Tetragonal Rb2CaH2Cl2 from first principles

This crystal was modelled from K2CaH2Br2 (P4/mmm; itself a randomly generated crystal) by replacing Br by Cl, then replacing K by Rb.

How was it computed?
Structure relaxed by PBE+D3(BJ) in the program VASP. Also run on that structure: the hybrid HSE06@PBE (GPAW).

Computing times, on virtual CPUs of a shared server
Method | k-points | One run
PBE+D3(BJ) (VASP) | 6×6×3 | not given
r2SCAN+D3(BJ) (GPAW) | 6×6×3 | 2 min on 2 CPUs
HSE06@PBE (GPAW) | 3×3×2 | 38 s on 2 CPUs
One run is the wall time to compute the 7-atom cell from scratch, at fixed geometry with those k-points, plus any analysis of its bands, orbitals and charges, which differs between methods.

A machine-learned potential finds that this structure, once disturbed, distorts and gains at least 46 meV per atom. The HSE06@PBE k-mesh misses a band edge, which was reached by a step of 0.52 eV along the PBE+D3(BJ) bands.

What does the calculation predict?
Property | Method and value
Band gap (eV) | PBE+D3(BJ) gives 3.67, HSE06@PBE gives 4.96
Formation energy (eV/atom) | PBE+D3(BJ) gives −1.344
Volume per atom (Å³) | PBE+D3(BJ) gives 27.78
Mean static permittivity | PBE+D3(BJ) gives 6.3

In PBE+D3(BJ) the gap is nearly direct; the valence edge is mainly H s; the conduction edge is mainly Ca d. Local-orbital LDA in the program SIESTA disagrees on the volume per atom, giving 25.43 Å³.

What is known of its stability?
At 0 K, PBE+D3(BJ) finds it unstable against strain, though PBE+D3(BJ) in the program GPAW finds no imaginary vibration at the zone centre.

Where are the atoms?
The crystal is tetragonal (P4/mmm). Its primitive cell in JSON:
{"lattice_angstrom": [[4.5571, 0.0, 0.0], [0.0, 4.5571, 0.0], [0.0, 0.0, 9.3645]], "species": ["H", "H", "Rb", "Rb", "Ca", "Cl", "Cl"], "fractional": [[0.5, 0.0, 0.5], [0.0, 0.5, 0.5], [0.5, 0.5, 0.2571], [0.5, 0.5, 0.7429], [0.0, 0.0, 0.5], [0.0, 0.0, 0.2082], [0.0, 0.0, 0.7918]]}